Relaxed structures: P42/mnm IrO2(110) on P4/nmm PbClF(001)

4 cells of IrO2(110) on 5 of PbClF(001), with [1-1-2] along [120]; the film is strained by +2.3% and +2.2% in the plane and −0.8% along its normal. The learned potential PET-MAD placed the film on the substrate, for up to three pairs of terminations. DFT then relaxed up to 6 Å on each side of the interface, with the rest of the substrate held and the rest of the film rigid, and the same atoms of each slab alone.

The interface (30 Cl, 30 F, 32 Ir, 64 O and 30 Pb atoms), relaxed in r2SCAN+rVV10:
186
Lattice="4.0876 8.1752 0 -8.1752 4.0876 0 0 0 46.08" pbc="T T F"
Cl -6.126 4.093 6.55
Cl -2.038 4.093 6.55
Cl -6.126 8.18 6.55
Cl -2.038 8.18 6.55
Cl 2.05 8.18 6.55
Pb -0.006 2.035 7.636
Pb -4.094 6.123 7.636
Pb -0.006 6.123 7.636
Pb -4.094 10.211 7.636
Pb -0.006 10.211 7.636
F 0.001 0.006 9.132
F -2.042 2.047 9.129
F -4.086 4.093 9.132
F 0.001 4.093 9.132
F -6.129 6.135 9.129
F -2.042 6.135 9.129
F 2.046 6.135 9.129
F -4.086 8.181 9.132
F 0.001 8.181 9.132
F -2.042 10.223 9.129
Pb -6.131 4.089 10.614
Pb -2.044 4.089 10.614
Pb 2.044 4.089 10.614
Pb -2.044 8.177 10.614
Pb 2.044 8.177 10.614
Cl -4.088 2.044 11.681
Cl 0 2.044 11.681
Cl -4.088 6.131 11.681
Cl 0 6.131 11.681
Cl -4.088 10.219 11.681
Cl -6.131 4.088 13.822
Cl -2.044 4.088 13.822
Cl 2.044 4.088 13.822
Cl -2.044 8.175 13.822
Cl 2.044 8.175 13.822
Pb -4.088 2.044 14.867
Pb 0 2.044 14.867
Pb -4.088 6.131 14.867
Pb 0 6.131 14.867
Pb -4.088 10.219 14.867
F 0 0 16.349
F -2.044 2.044 16.349
F -4.088 4.088 16.349
F 0 4.088 16.349
F -6.131 6.131 16.349
F -2.044 6.131 16.349
F 2.044 6.131 16.349
F -4.088 8.175 16.349
F 0 8.175 16.349
F -2.044 10.219 16.349
Pb -6.131 4.088 17.83
Pb -2.044 4.088 17.83
Pb 2.044 4.088 17.83
Pb -2.044 8.175 17.83
Pb 2.044 8.175 17.83
Cl -4.088 2.044 18.875
Cl 0 2.044 18.875
Cl -4.088 6.131 18.875
Cl 0 6.131 18.875
Cl -4.088 10.219 18.875
Cl -6.131 4.088 21.016
Cl -2.044 4.088 21.016
Cl 2.044 4.088 21.016
Cl -2.044 8.175 21.016
Cl 2.044 8.175 21.016
Pb -0.07 2.077 21.993
Pb -4.025 10.209 22.048
Pb -4.022 6.072 22.056
Pb -0.068 6.212 22.143
Pb 0.051 10.155 22.145
F -3.967 8.083 23.346
F -6.226 6.054 23.418
F -1.958 10.304 23.428
F -0.051 0.154 23.548
F 1.927 6.339 23.515
F -4.054 3.941 23.641
F -0.069 4.086 23.617
F -1.981 5.981 23.673
F 0.063 8.213 23.678
F -2.055 2.062 23.755
Pb -6.053 8.21 24.661
Pb -6.196 4.032 24.821
Pb 2.012 8.201 25.109
Pb -2.072 4.176 25.229
Cl -4.049 10.152 25.417
Pb -2.391 8.016 25.59
Cl -4.324 6.015 25.674
Cl 0.25 6.177 26.434
Cl -0.399 9.821 26.485
Cl 0.798 2.691 26.582
O -3.647 8.271 27.627
O -1.728 2.128 27.725
O -2.607 5.179 27.686
O 3.4 7.322 27.696
O 2.048 5.079 28.776
O -5.098 6.104 28.827
Ir 0.364 6.236 28.829
Ir -3.19 6.738 28.841
O -1.312 7.4 28.802
O 1.023 8.174 28.831
Ir -0.641 9.353 28.84
Ir -4.237 9.825 28.819
O -2.346 10.486 28.826
Ir -1.182 0.611 28.887
O -4.073 3.098 28.912
Ir 1.366 3.142 28.857
Ir -2.17 3.675 28.887
Ir -5.762 4.208 28.943
O -0.295 4.302 28.89
O -7.462 5.31 28.953
O 3.418 7.235 30.05
O -3.714 8.281 30.018
O -1.684 2.146 30.079
O -2.683 5.22 30.055
O 1.464 3.207 30.806
O -5.75 4.197 30.84
O 0.392 6.246 30.792
O -0.678 9.28 30.795
O 0.014 1.008 31.989
Ir -1.664 2.149 32
Ir -5.241 2.649 31.993
O -3.34 3.287 31.997
O -1.004 4.07 31.995
Ir 0.896 4.713 31.984
Ir -2.686 5.214 31.991
Ir -6.262 5.743 31.996
O -4.358 6.359 31.984
O -2.031 7.132 31.985
Ir 3.446 7.255 31.99
Ir -0.135 7.768 31.981
Ir -3.708 8.28 31.975
O 1.766 8.4 31.995
O -5.382 9.427 31.991
O -3.054 10.198 31.976
O 1.401 3.174 33.175
O -5.752 4.196 33.175
O 0.38 6.24 33.175
O -0.642 9.305 33.175
O -1.665 2.153 33.937
O -2.687 5.219 33.937
O 3.444 7.263 33.937
O -3.709 8.285 33.937
Ir -1.154 0.62 35.135
O -4.073 3.054 35.137
Ir 1.399 3.177 35.137
Ir -2.176 3.685 35.135
Ir -5.754 4.199 35.137
O -0.281 4.319 35.144
O 2.058 5.098 35.137
O -7.434 5.341 35.144
O -5.095 6.12 35.137
Ir 0.378 6.242 35.137
Ir -3.198 6.751 35.135
O -1.303 7.384 35.144
O 1.036 8.164 35.137
Ir -0.644 9.308 35.137
Ir -4.22 9.816 35.135
O -2.325 10.45 35.144
O -1.675 2.149 36.313
O -2.697 5.215 36.313
O 3.434 7.259 36.313
O -3.719 8.281 36.313
O 1.404 3.18 37.075
O -5.749 4.202 37.075
O 0.382 6.246 37.075
O -0.64 9.312 37.075
Ir -1.661 2.161 38.222
Ir -2.682 5.226 38.222
Ir 3.449 7.27 38.222
Ir -3.704 8.292 38.222
O 0.012 1.013 38.35
Ir -5.235 2.671 38.31
O -1.01 4.079 38.35
Ir 0.896 4.715 38.31
Ir -6.257 5.737 38.31
O -2.032 7.144 38.35
Ir -0.126 7.78 38.31
O -3.054 10.21 38.35
O -3.331 3.305 38.35
O -4.353 6.37 38.35
O 1.778 8.414 38.35
O -5.375 9.436 38.35
O 1.406 3.181 39.431
O -5.748 4.203 39.431
O 0.384 6.247 39.431
O -0.638 9.313 39.431

The strained slab of P42/mnm IrO2(110) alone (32 Ir and 64 O atoms), relaxed in r2SCAN+rVV10:
96
Lattice="4.0876 8.1752 0 -8.1752 4.0876 0 0 0 25.6" pbc="T T F"
O -1.658 2.157 6.931
O -2.68 5.223 6.931
O 3.451 7.267 6.931
O -3.702 8.289 6.931
Ir -1.148 0.624 8.074
O -4.07 3.057 8.063
Ir -2.17 3.69 8.074
O -0.27 4.323 8.064
O 2.062 5.101 8.063
O -7.424 5.345 8.064
O -5.091 6.122 8.063
Ir -3.192 6.756 8.074
O -1.293 7.389 8.064
O 1.04 8.166 8.063
Ir -4.214 9.821 8.074
O -2.314 10.454 8.064
Ir 1.407 3.179 8.154
Ir -5.747 4.201 8.154
Ir 0.385 6.245 8.154
Ir -0.637 9.31 8.154
O -1.661 2.156 9.281
O -2.683 5.222 9.281
O 3.449 7.266 9.281
O -3.704 8.288 9.281
O 1.4 3.176 10.059
O -5.753 4.198 10.059
O 0.378 6.242 10.059
O -0.644 9.307 10.059
O 0.014 1.011 11.225
Ir -1.662 2.155 11.224
Ir -5.239 2.666 11.235
O -3.338 3.299 11.223
O -1.008 4.076 11.225
Ir 0.893 4.71 11.235
Ir -2.684 5.221 11.224
Ir -6.261 5.732 11.235
O -4.36 6.365 11.223
O -2.03 7.142 11.225
Ir 3.447 7.265 11.224
Ir -0.129 7.776 11.235
Ir -3.706 8.287 11.224
O 1.771 8.409 11.223
O -5.382 9.431 11.223
O -3.052 10.207 11.225
O 1.403 3.177 12.419
O -5.75 4.199 12.419
O 0.381 6.242 12.419
O -0.641 9.308 12.419
O -1.663 2.156 13.181
O -2.685 5.222 13.181
O 3.446 7.266 13.181
O -3.707 8.287 13.181
Ir -1.152 0.622 14.379
O -4.071 3.057 14.381
Ir 1.401 3.18 14.381
Ir -2.174 3.688 14.379
Ir -5.752 4.202 14.381
O -0.279 4.322 14.388
O 2.06 5.101 14.381
O -7.433 5.343 14.388
O -5.093 6.123 14.381
Ir 0.38 6.245 14.381
Ir -3.196 6.754 14.379
O -1.301 7.387 14.388
O 1.038 8.167 14.381
Ir -0.642 9.311 14.381
Ir -4.218 9.819 14.379
O -2.323 10.453 14.388
O -1.673 2.152 15.556
O -2.695 5.218 15.556
O 3.436 7.262 15.556
O -3.717 8.284 15.556
O 1.406 3.183 16.319
O -5.747 4.205 16.319
O 0.384 6.249 16.319
O -0.638 9.315 16.319
Ir -1.659 2.163 17.466
Ir -2.68 5.229 17.466
Ir 3.451 7.273 17.466
Ir -3.702 8.295 17.466
O 0.014 1.016 17.594
Ir -5.233 2.674 17.554
O -3.329 3.308 17.594
O -1.008 4.081 17.594
Ir 0.898 4.718 17.554
Ir -6.255 5.739 17.554
O -4.351 6.373 17.594
O -2.03 7.147 17.594
Ir -0.124 7.783 17.554
O 1.78 8.417 17.594
O -5.373 9.439 17.594
O -3.052 10.213 17.594
O 1.408 3.184 18.675
O -5.746 4.206 18.675
O 0.386 6.25 18.675
O -0.636 9.316 18.675
